Relaxed point defects in Pb5Zr3Ti2O15 (Cm)

Each is one defect in a periodic cell, named by the atoms that it adds and removes. Nearby atoms may have rearranged, and its site needn't be the most stable one. Unless it was free, the lattice is the bulk crystal's, which may come from another functional.

Mn in place of one Ti atom (MnO60Pb20Ti7Zr12, charge +3), loosely relaxed in r2SCAN:
100
Lattice="6.7094 2.8896 6.9401 8.6431 -8.6689 0.0107 10.5767 2.8896 -6.9188" pbc="T T T"
O 15.175 -2.867 -6.079
Pb 15.129 0 -5.574
O 17.912 -4.381 -5.361
O 9.269 1.472 -5.37
Ti 13.461 -3.005 -5.034
O 11.593 2.856 -4.755
Pb 11.404 -0.017 -4.151
Pb 20.036 -2.849 -4.123
O 13.895 -1.429 -4.083
O 13.874 1.435 -4.085
O 13.887 -4.38 -3.962
Zr 18.227 -5.793 -3.777
O 16.243 -5.844 -3.38
O 16.208 0.035 -3.444
Pb 7.65 -0.042 -2.758
Pb 16.362 -2.869 -2.723
O 10.175 -4.411 -2.504
O 18.831 -4.269 -2.492
O 18.734 -1.512 -2.501
O 10.146 -1.368 -2.513
O 10.197 1.392 -2.506
Zr 14.369 -5.783 -2.364
Zr 14.344 0.005 -2.387
O 12.394 -5.922 -1.806
O 21.034 -2.732 -1.801
O 12.397 0 -1.841
Pb 12.197 -2.845 -1.39
Pb 20.947 -0.206 -1.391
Pb 3.604 0.226 -1.44
Pb 12.15 2.818 -1.431
O 15.002 -4.307 -1.177
O 14.982 -1.514 -1.233
O 6.308 -1.417 -1.219
O 6.272 1.321 -1.242
O 15.037 1.524 -1.24
O 15.075 4.286 -1.19
Ti 10.501 -0.005 -0.954
Ti 10.495 -5.749 -0.93
Ti 19.166 -2.915 -0.914
O 17.51 2.865 -0.68
O 8.656 -5.785 -0.561
O 8.668 0.01 -0.57
O 17.329 -2.879 -0.543
O 2.345 -1.593 -0.108
O 19.643 1.589 -0.083
Pb 8.664 -8.587 0.01
Pb 8.59 -2.865 -0.025
Pb 17.335 -0.062 0.037
Pb 8.622 2.868 -0.001
O 10.978 -7.298 0.189
O 11.036 -4.34 0.181
O 19.691 -4.332 0.19
O 11.041 -1.457 0.174
O 19.637 -1.368 0.204
O 11.044 1.46 0.18
Zr 6.614 -5.761 0.395
Zr 15.292 -2.883 0.389
Zr 6.586 -0.004 0.375
Zr 15.241 2.869 0.403
O 4.584 -0.034 0.839
O 13.307 -2.94 0.895
O 13.316 2.927 0.91
Pb 13.226 -5.582 1.299
Pb 21.862 -3.063 1.324
Pb 13.116 -0.021 1.285
O 15.948 -4.38 1.6
O 7.27 -4.264 1.581
O 7.318 -1.474 1.562
O 16.005 -1.387 1.57
O 16.004 1.412 1.581
O 7.291 1.484 1.565
Ti 11.456 -2.881 1.835
Ti 11.458 2.865 1.836
Ti 2.873 0.118 1.877
O 9.619 -2.894 2.214
O 18.317 0.039 2.207
O 9.625 2.877 2.222
Pb 9.399 0.007 2.681
Pb 18.082 -2.93 2.808
O 11.93 -4.332 2.902
O 20.585 -4.343 2.904
O 11.939 -1.424 2.88
O 11.943 1.416 2.885
O 11.93 -7.19 2.982
Zr 16.263 -5.791 3.176
Zr 7.645 -2.875 3.16
Zr 16.264 0.002 3.165
O 14.275 -5.699 3.54
O 14.278 -0.011 3.574
Pb 5.764 -0.036 4.121
Pb 14.361 -2.874 4.19
O 16.845 -4.288 4.439
O 8.143 -1.297 4.371
O 8.149 1.305 4.378
Zr 12.364 -0.008 4.54
Zr 12.444 -5.794 4.578
O 10.302 -0.008 4.994
O 12.974 -4.225 5.719
O 12.991 -1.498 5.721
Mn 8.625 -0.001 5.861

Mn in place of one Ti atom (MnO60Pb20Ti7Zr12, charge +1, atomic moments summing to 2 μB), loosely relaxed in r2SCAN:
100
Lattice="6.7094 2.8896 6.9401 8.6431 -8.6689 0.0107 10.5767 2.8896 -6.9188" pbc="T T T"
O 15.187 -2.828 -6.075
Pb 14.887 0.037 -5.733
O 9.242 1.502 -5.377
O 17.859 -4.368 -5.336
Ti 13.465 -2.973 -5.062
O 11.566 2.917 -4.732
Pb 11.406 0.002 -4.159
Pb 20.007 -2.845 -4.121
O 13.843 -1.416 -4.086
O 13.819 1.432 -4.076
O 13.92 -4.354 -3.991
Zr 18.223 -5.776 -3.766
O 16.23 -5.844 -3.387
O 16.202 0.043 -3.407
Pb 16.316 2.871 -2.762
Pb 16.368 -2.909 -2.723
Pb 7.722 -0.021 -2.745
O 10.12 -4.431 -2.517
O 18.752 -4.242 -2.502
O 18.765 -1.491 -2.505
O 10.121 -1.371 -2.509
O 10.149 1.381 -2.51
Zr 14.351 -5.806 -2.358
Zr 14.339 -0.009 -2.41
O 12.371 -0.011 -1.867
O 12.381 -5.797 -1.839
O 21.015 -2.872 -1.823
Pb 12.246 -2.877 -1.374
Pb 3.523 -0.052 -1.379
Pb 20.871 -0.001 -1.401
Pb 12.211 2.869 -1.382
O 15.011 -4.311 -1.194
O 14.919 -1.542 -1.249
O 6.311 -1.393 -1.221
O 6.329 1.358 -1.208
O 14.915 1.529 -1.24
O 15.016 4.297 -1.209
Ti 10.534 -0.003 -0.953
Ti 10.529 -5.789 -0.928
Ti 19.185 -2.881 -0.911
O 8.678 -5.798 -0.556
O 17.325 -2.869 -0.553
O 8.686 0.004 -0.558
O 17.361 2.793 -0.636
Pb 8.663 -2.892 -0.014
O 2.341 -1.576 0.011
Pb 17.423 0.123 0.038
O 19.58 1.486 0.01
Pb 8.634 2.879 -0.015
O 11.019 -7.294 0.18
O 11.029 -4.341 0.177
O 19.672 -4.337 0.188
O 11.057 -1.467 0.174
O 19.659 -1.384 0.195
O 11.06 1.458 0.177
Zr 6.615 -5.765 0.388
Zr 15.324 -2.861 0.381
Zr 6.604 -0.015 0.381
Zr 15.3 2.885 0.374
O 4.603 -0.086 0.849
O 13.319 -2.953 0.87
O 13.325 2.938 0.886
Pb 13.229 -5.615 1.311
Pb 21.892 -3.027 1.339
Pb 13.185 0.008 1.305
O 15.954 -4.381 1.594
O 7.349 -4.291 1.579
O 7.374 -1.47 1.561
O 15.954 -1.369 1.571
O 15.995 1.415 1.582
O 7.299 1.478 1.575
Ti 11.479 -2.872 1.831
Ti 11.471 2.873 1.831
Ti 2.844 0.096 1.856
O 9.652 -2.868 2.219
O 18.302 -0.004 2.216
O 9.634 2.871 2.215
Pb 9.434 -0.032 2.688
Pb 18.107 -2.924 2.828
O 11.964 -7.203 2.938
O 11.948 -4.341 2.89
O 20.58 -4.327 2.896
O 11.97 -1.419 2.872
O 11.956 1.422 2.876
Zr 7.593 -2.884 3.13
Zr 16.269 -5.796 3.166
Zr 16.281 -0.004 3.17
O 14.286 -5.724 3.538
O 14.29 0.012 3.552
Pb 14.413 -2.882 4.207
O 16.853 -4.29 4.433
O 8.176 -1.33 4.373
O 8.162 1.324 4.415
Zr 12.383 -0.001 4.543
Zr 12.41 -5.759 4.567
O 10.398 -0.017 5.062
O 13.017 -4.253 5.733
O 13.026 -1.501 5.712
Mn 8.569 -0.029 5.797
Pb 15.374 -5.766 6.928

Mn in place of one Ti atom (MnO60Pb20Ti7Zr12, charge -1, atomic moments summing to 3.8 μB), loosely relaxed in r2SCAN:
100
Lattice="6.7094 2.8896 6.9401 8.6431 -8.6689 0.0107 10.5767 2.8896 -6.9188" pbc="T T T"
O 15.238 -2.964 -6.078
Pb 15.049 0.044 -5.619
O 17.941 -4.372 -5.344
O 9.296 1.474 -5.346
Ti 13.423 -2.905 -5.11
O 11.616 2.881 -4.676
Pb 20.113 -2.995 -4.153
Pb 11.465 0.121 -4.165
O 13.881 -4.391 -4.072
O 13.794 1.247 -4.062
O 13.944 -1.519 -4.021
Zr 18.202 -5.776 -3.769
O 16.23 -5.804 -3.369
O 16.234 0.009 -3.382
Pb 16.304 -2.863 -2.742
Pb 7.681 -0.01 -2.731
O 10.112 -4.402 -2.54
O 18.815 -4.273 -2.507
O 18.742 -1.527 -2.492
O 10.061 -1.353 -2.499
O 10.163 1.384 -2.519
Zr 14.325 -5.783 -2.386
Zr 14.337 0.016 -2.394
O 12.361 -5.746 -1.884
O 21.027 -2.836 -1.83
O 12.37 -0.064 -1.845
Pb 12.251 -2.841 -1.381
Pb 20.906 -0.062 -1.372
Pb 3.517 0.006 -1.402
Pb 12.218 2.89 -1.386
O 14.933 -4.258 -1.235
O 14.991 -1.513 -1.229
O 6.293 -1.385 -1.205
O 6.25 1.371 -1.206
O 14.939 1.517 -1.222
O 14.964 4.263 -1.215
Ti 10.522 -5.732 -0.974
Ti 19.157 -2.891 -0.957
Ti 10.512 -0.002 -0.959
O 8.673 -5.764 -0.589
O 17.311 -2.91 -0.566
O 8.651 0.043 -0.568
O 17.317 2.848 -0.572
Pb 8.659 -2.866 0.002
Pb 0.112 0.014 0.02
Pb 17.296 -0.016 0.009
Pb 8.671 2.868 -0.004
O 11.019 -7.209 0.102
O 2.379 -1.471 0.088
O 11.035 -4.303 0.176
O 19.692 -4.344 0.172
O 10.986 -1.456 0.157
O 19.659 -1.447 0.177
O 19.694 1.407 0.184
O 11.036 1.463 0.157
Zr 6.655 -5.787 0.371
Zr 15.285 -2.895 0.384
Zr 6.599 -0.001 0.398
Zr 15.296 2.899 0.387
O 13.29 -2.825 0.844
O 13.307 2.895 0.88
O 4.639 -0.007 1.017
Pb 13.099 -5.828 1.311
Pb 21.77 -2.898 1.286
Pb 13.199 0.016 1.307
O 7.301 -4.274 1.544
O 15.924 1.366 1.548
O 15.97 -4.376 1.57
O 7.332 -1.473 1.572
O 15.961 -1.413 1.585
O 7.311 1.495 1.553
Ti 11.492 -2.873 1.824
Mn 2.864 -0.003 1.817
Ti 11.49 2.886 1.826
O 9.645 -2.865 2.212
O 18.284 -0.012 2.222
O 9.642 2.881 2.192
Pb 18.076 -2.867 2.778
Pb 9.45 -0.033 2.763
O 11.865 -7.037 2.872
O 11.996 -4.266 2.908
O 20.589 -4.324 2.894
O 11.945 -1.385 2.858
O 11.957 1.443 2.89
Zr 16.271 -5.783 3.145
Zr 7.641 -2.929 3.14
Zr 16.284 0.037 3.161
O 14.298 -5.777 3.538
O 14.285 0.021 3.535
Pb 14.386 -2.908 4.182
Pb 5.802 -0.024 4.179
O 16.839 -4.264 4.398
O 8.166 -1.37 4.383
O 8.184 1.367 4.39
Zr 12.422 -5.799 4.54
Zr 12.401 -0.004 4.545
O 10.43 -0.036 5.037
O 13.042 -4.259 5.7
O 13.011 -1.522 5.695
Ti 8.601 -0.05 5.958

Mn in place of one Ti atom (MnO60Pb20Ti7Zr12, charge -3, atomic moments summing to 3.9 μB), loosely relaxed in r2SCAN:
100
Lattice="6.7094 2.8896 6.9401 8.6431 -8.6689 0.0107 10.5767 2.8896 -6.9188" pbc="T T T"
O 15.211 -2.922 -6.107
Pb 15.072 0.073 -5.595
O 17.755 -4.352 -5.283
O 9.308 1.438 -5.32
Ti 13.451 -2.923 -5.113
O 11.452 3.093 -4.703
Pb 20.177 -3.129 -4.197
Pb 11.513 0.03 -4.15
O 13.915 -4.378 -4.043
O 13.993 -1.539 -4.006
O 13.74 1.165 -4.008
Zr 18.229 -5.809 -3.763
O 16.248 0.136 -3.394
O 16.238 -5.825 -3.349
Pb 7.542 -0.022 -2.815
Pb 16.366 -2.946 -2.736
O 10.158 -4.377 -2.52
O 18.796 -4.279 -2.471
O 10.103 -1.399 -2.5
O 10.273 1.392 -2.491
Zr 14.308 -5.794 -2.408
O 18.651 -1.488 -2.413
Zr 14.364 -0.017 -2.388
O 12.363 -5.768 -1.878
O 21.012 -2.783 -1.836
O 12.404 -0.176 -1.822
Pb 12.187 -2.821 -1.412
Pb 20.927 -0.127 -1.366
Pb 12.266 2.843 -1.357
Pb 3.589 -0.014 -1.326
O 14.991 -4.307 -1.21
O 15.094 -1.529 -1.23
O 6.399 -1.422 -1.23
O 6.275 1.343 -1.248
O 14.86 1.53 -1.227
O 14.953 4.277 -1.199
Ti 10.504 -5.735 -0.992
Ti 19.168 -2.925 -0.969
Ti 10.495 0.001 -0.999
O 8.646 -5.758 -0.565
O 8.674 0.051 -0.6
O 17.278 2.781 -0.62
O 17.333 -3.001 -0.511
Pb 17.237 -5.714 -0.005
Pb 8.625 -2.846 -0.02
Pb 17.408 -0.058 0.005
Pb 0.18 0.02 0.025
O 10.99 -7.212 0.053
O 2.241 -1.446 0.057
O 11.053 -4.356 0.2
O 19.75 -4.347 0.217
O 10.968 -1.528 0.178
O 19.647 -1.401 0.216
O 11.13 1.392 0.216
O 19.66 1.438 0.192
Zr 6.645 -5.778 0.383
Zr 15.271 -2.872 0.376
Zr 6.661 0.008 0.366
Zr 15.334 2.882 0.383
O 13.298 -2.847 0.846
O 4.717 -0.148 0.819
O 13.352 2.889 0.879
Pb 13.069 -5.686 1.315
Pb 21.809 -2.941 1.332
Pb 13.102 0.122 1.274
O 15.93 -4.402 1.544
O 7.216 -4.218 1.539
O 16.051 -1.474 1.616
O 7.423 -1.432 1.58
O 15.917 1.342 1.552
O 7.305 1.504 1.556
Ti 11.448 2.915 1.742
Ti 11.455 -2.822 1.795
Mn 2.891 0.003 1.842
O 9.629 -2.912 2.221
O 18.309 0.026 2.247
O 9.62 2.897 2.195
Pb 9.386 0.006 2.73
Pb 18.074 -2.875 2.772
O 11.862 -6.928 2.9
O 20.631 -4.308 2.916
O 12.038 -4.204 2.908
O 11.898 -1.357 2.859
O 12.049 1.482 2.935
Zr 7.666 -2.95 3.149
Zr 16.26 0.019 3.142
Zr 16.257 -5.763 3.157
O 14.295 -0.051 3.548
O 14.293 -5.717 3.566
Pb 14.309 -2.88 4.171
Pb 5.796 -0.052 4.158
O 16.799 -4.218 4.366
O 8.193 -1.356 4.357
O 8.11 1.342 4.351
Zr 12.368 0.009 4.511
Zr 12.428 -5.789 4.557
O 10.415 0.053 5.076
O 12.978 -4.202 5.696
O 12.979 -1.505 5.682
Ti 8.594 -0.061 5.941

Mn in place of one Ti atom (MnO60Pb20Ti7Zr12, charge -2, atomic moments summing to 4.8 μB), loosely relaxed in r2SCAN:
100
Lattice="6.7094 2.8896 6.9401 8.6431 -8.6689 0.0107 10.5767 2.8896 -6.9188" pbc="T T T"
O 15.242 -3.005 -6.086
Pb 15.15 -0.035 -5.549
O 17.945 -4.341 -5.324
O 9.184 1.429 -5.272
Ti 13.402 -2.9 -5.118
O 11.466 2.774 -4.678
Pb 20.182 -3.045 -4.151
Pb 11.478 0.231 -4.194
O 13.806 -4.433 -4.1
O 14.026 -1.61 -3.971
O 13.836 1.133 -4.031
Zr 18.175 -5.758 -3.778
O 16.26 -0.042 -3.359
O 16.201 -5.722 -3.35
Pb 16.241 -2.849 -2.781
Pb 7.673 0.028 -2.765
O 10.175 -4.335 -2.545
O 18.901 -4.296 -2.483
O 18.724 -1.556 -2.47
O 10.045 -1.332 -2.502
O 10.162 1.406 -2.498
Zr 14.317 -5.772 -2.404
Zr 14.339 0.023 -2.365
O 12.34 -5.798 -1.887
O 21.059 -2.768 -1.807
O 12.373 -0.065 -1.822
Pb 12.237 -2.86 -1.388
Pb 20.951 -0.132 -1.368
Pb 12.165 2.883 -1.406
O 14.831 -4.204 -1.259
Pb 3.638 0.021 -1.301
O 15.069 -1.494 -1.196
O 6.291 -1.361 -1.249
O 6.31 1.408 -1.235
O 14.971 1.499 -1.207
O 14.978 4.268 -1.191
Ti 10.517 -5.724 -0.995
Ti 19.123 -2.897 -0.979
Ti 10.511 -0.013 -0.973
O 8.653 -5.622 -0.595
O 17.308 -2.996 -0.565
O 8.655 0.051 -0.592
O 17.33 2.833 -0.534
Pb 8.698 -2.947 -0.008
Pb 0.209 -0.044 0.031
Pb 17.252 0.026 -0.004
Pb 8.659 2.863 -0.009
O 10.924 -7.193 0.063
O 2.351 -1.464 0.058
O 11.04 -4.282 0.167
O 19.732 -4.339 0.185
O 10.97 -1.452 0.154
O 19.65 -1.462 0.178
O 19.729 1.408 0.219
O 11.012 1.468 0.161
Zr 6.67 -5.801 0.369
Zr 15.274 -2.896 0.39
Zr 6.689 -0.012 0.375
Zr 15.267 2.907 0.388
O 4.723 0.097 0.821
O 13.286 -2.784 0.853
O 13.29 2.84 0.878
Pb 21.7 -2.888 1.237
Pb 13.16 -5.893 1.339
Pb 13.162 0.039 1.293
O 15.915 -4.419 1.536
O 7.232 -4.244 1.537
O 15.888 1.33 1.518
O 7.317 -1.47 1.614
O 16.01 -1.453 1.61
O 7.342 1.498 1.552
Ti 11.508 -2.88 1.825
Ti 11.486 2.892 1.821
Mn 2.903 -0.035 1.862
O 9.636 -2.915 2.204
O 18.281 0.027 2.217
O 9.633 2.911 2.201
Pb 18.052 -2.819 2.755
Pb 9.44 -0.021 2.771
O 11.843 -6.965 2.92
O 20.619 -4.349 2.901
O 12.026 -4.228 2.929
O 11.909 -1.373 2.857
O 11.941 1.436 2.878
Zr 16.292 -5.76 3.16
Zr 7.672 -2.951 3.152
Zr 16.278 0.07 3.153
O 14.3 -5.81 3.513
O 14.279 -0.008 3.534
Pb 14.383 -2.888 4.161
Pb 5.892 -0.006 4.195
O 16.72 -4.176 4.367
O 8.16 -1.385 4.399
O 8.107 1.333 4.363
Zr 12.389 -0.004 4.536
Zr 12.448 -5.802 4.558
O 10.409 0.005 5.028
O 13.074 -4.223 5.678
O 12.946 -1.506 5.708
Ti 8.641 -0.071 5.982

Mn in place of one Ti atom (MnO60Pb20Ti7Zr12, charge +2, atomic moments summing to 1 μB), loosely relaxed in r2SCAN:
100
Lattice="6.7094 2.8896 6.9401 8.6431 -8.6689 0.0107 10.5767 2.8896 -6.9188" pbc="T T T"
O 15.188 -2.832 -6.085
Pb 15.166 -0.004 -5.591
O 9.246 1.486 -5.36
O 17.89 -4.383 -5.343
Ti 13.482 -3.005 -5.037
O 11.585 2.857 -4.751
Pb 11.424 -0.018 -4.155
Pb 20.02 -2.841 -4.126
O 13.89 -1.428 -4.085
O 13.861 1.428 -4.083
O 13.928 -4.368 -3.964
Zr 18.237 -5.785 -3.761
O 16.252 -5.844 -3.371
O 16.215 0.039 -3.431
Pb 16.375 -2.882 -2.725
Pb 7.68 -0.026 -2.75
O 10.154 -4.411 -2.514
O 18.812 -4.252 -2.491
O 18.739 -1.493 -2.5
O 10.149 -1.375 -2.504
O 10.182 1.383 -2.497
Zr 14.357 -5.791 -2.357
Zr 14.344 -0.004 -2.397
O 12.395 -0.002 -1.852
O 12.392 -5.841 -1.815
O 21.021 -2.75 -1.825
Pb 12.183 -2.892 -1.398
Pb 20.998 -0.184 -1.387
Pb 3.569 0.061 -1.425
Pb 12.201 2.82 -1.396
O 15.023 -4.306 -1.179
O 14.984 -1.515 -1.233
O 6.318 -1.383 -1.231
O 6.316 1.351 -1.225
O 14.975 1.526 -1.241
O 15.008 4.314 -1.17
Ti 10.504 -5.792 -0.932
Ti 19.186 -2.906 -0.909
Ti 10.516 -0.011 -0.95
O 8.652 -5.786 -0.567
O 8.684 0 -0.554
O 17.394 2.914 -0.635
O 17.342 -2.858 -0.541
O 2.239 -1.522 -0.099
O 19.564 1.564 -0.112
Pb 8.592 -2.866 -0.025
Pb 17.372 -0.054 0.041
Pb 8.619 2.877 -0.007
O 10.998 -7.291 0.184
O 11.034 -4.353 0.176
O 19.699 -4.338 0.188
O 11.056 -1.471 0.177
O 19.663 -1.37 0.201
O 11.073 1.448 0.185
Zr 6.644 -5.777 0.398
Zr 15.292 -2.876 0.383
Zr 6.59 0.006 0.379
Zr 15.295 2.862 0.382
O 4.581 -0.07 0.827
O 13.31 -2.954 0.895
O 13.336 2.928 0.902
Pb 13.165 -5.583 1.272
Pb 21.926 -3.081 1.337
Pb 13.135 0.006 1.294
O 7.289 -1.49 1.546
O 15.979 -4.364 1.592
O 7.277 -4.268 1.591
O 16 -1.386 1.57
O 16.01 1.408 1.586
O 7.287 1.496 1.566
Ti 11.453 -2.86 1.83
Ti 11.471 2.875 1.834
Ti 2.87 0.093 1.869
O 9.617 -2.872 2.214
O 18.33 0.014 2.207
O 9.639 2.868 2.22
Pb 9.428 0.049 2.716
Pb 18.093 -2.915 2.817
O 11.908 -4.332 2.883
O 20.599 -4.337 2.906
O 11.952 -1.423 2.887
O 11.96 1.424 2.879
O 11.934 -7.193 2.957
Zr 16.249 -5.772 3.162
Zr 7.649 -2.86 3.161
Zr 16.265 0.006 3.163
O 14.271 -5.675 3.546
O 14.288 -0.007 3.568
Pb 5.786 -0.031 4.139
Pb 14.367 -2.844 4.199
O 16.859 -4.277 4.435
O 8.104 -1.254 4.359
O 8.142 1.333 4.365
Zr 12.436 -5.788 4.564
Zr 12.354 0.007 4.557
O 10.36 0.049 5.037
O 12.906 -4.191 5.701
O 13.019 -1.472 5.735
Mn 8.575 -0.002 5.843
Pb 6.755 2.838 6.931

Mn in place of one Ti atom (MnO60Pb20Ti7Zr12, atomic moments summing to 2.9 μB), loosely relaxed in r2SCAN:
100
Lattice="6.7094 2.8896 6.9401 8.6431 -8.6689 0.0107 10.5767 2.8896 -6.9188" pbc="T T T"
O 15.2 -2.853 -6.063
Pb 14.782 0.007 -5.855
O 9.241 1.499 -5.373
O 17.858 -4.37 -5.337
Ti 13.452 -2.966 -5.07
O 11.563 2.911 -4.73
Pb 20.004 -2.852 -4.124
O 13.84 -1.424 -4.079
Pb 11.401 0.008 -4.14
O 13.823 1.427 -4.073
O 13.904 -4.356 -3.998
Zr 18.224 -5.769 -3.766
O 16.226 -5.827 -3.399
O 16.24 0.034 -3.301
Pb 16.284 2.862 -2.757
Pb 16.36 -2.906 -2.725
Pb 7.75 -0.033 -2.734
O 10.119 -4.424 -2.511
O 18.731 -4.23 -2.51
O 18.789 -1.488 -2.503
O 10.111 -1.366 -2.515
O 10.13 1.38 -2.51
Zr 14.353 -5.814 -2.362
Zr 14.344 -0.015 -2.425
O 12.361 -0.012 -1.878
O 12.38 -5.778 -1.842
O 21.013 -2.895 -1.831
Pb 12.269 -2.882 -1.374
Pb 3.539 -0.046 -1.392
Pb 20.862 0.021 -1.383
Pb 12.254 2.88 -1.37
O 15.008 -4.312 -1.21
O 14.873 -1.554 -1.239
O 6.309 -1.389 -1.216
O 6.35 1.375 -1.192
O 14.869 1.534 -1.236
O 14.979 4.293 -1.214
Ti 10.528 -5.79 -0.928
Ti 19.184 -2.877 -0.916
Ti 10.548 -0.005 -0.948
O 8.675 -5.784 -0.562
O 17.318 -2.872 -0.553
O 17.33 2.828 -0.628
O 8.697 -0.01 -0.55
Pb 8.673 -2.897 -0.01
Pb 17.434 0.145 -0.024
Pb 8.635 2.879 -0.023
O 2.343 -1.534 0.05
O 19.624 1.489 0.063
O 11.014 -7.281 0.177
O 11.022 -4.341 0.182
O 19.667 -4.341 0.181
O 11.065 -1.473 0.174
O 19.669 -1.398 0.191
O 11.07 1.454 0.177
Zr 6.623 -5.772 0.39
Zr 15.327 -2.857 0.38
Zr 6.601 -0.021 0.383
Zr 15.314 2.883 0.368
O 13.314 -2.98 0.863
O 4.613 -0.052 0.859
O 13.323 2.945 0.881
Pb 13.216 -5.623 1.301
Pb 21.892 -3.013 1.33
Pb 13.22 0.02 1.314
O 15.939 -4.413 1.569
O 7.368 -4.3 1.588
O 7.393 -1.458 1.583
O 15.894 -1.417 1.635
O 15.96 1.399 1.577
O 7.327 1.454 1.589
Ti 11.487 -2.867 1.828
Ti 11.473 2.875 1.829
Ti 2.852 0.081 1.85
O 9.665 -2.856 2.223
O 18.287 -0.019 2.208
O 9.637 2.871 2.212
Pb 9.421 -0.036 2.653
Pb 18.105 -2.902 2.828
O 11.962 -7.206 2.929
O 11.95 -4.344 2.886
O 20.58 -4.324 2.895
O 11.99 -1.418 2.874
O 11.966 1.429 2.876
Zr 7.585 -2.895 3.135
Zr 16.267 -5.787 3.154
Zr 16.291 -0.01 3.158
O 14.288 -5.74 3.539
O 14.295 0.035 3.565
Pb 14.425 -2.875 4.207
O 16.844 -4.282 4.422
O 8.195 -1.332 4.387
O 8.17 1.333 4.414
Zr 12.395 0.003 4.538
Zr 12.405 -5.751 4.563
O 10.409 -0.002 5.078
O 13.013 -4.248 5.728
O 13.021 -1.492 5.718
Mn 8.568 -0.006 5.774
Pb 6.77 2.849 6.918
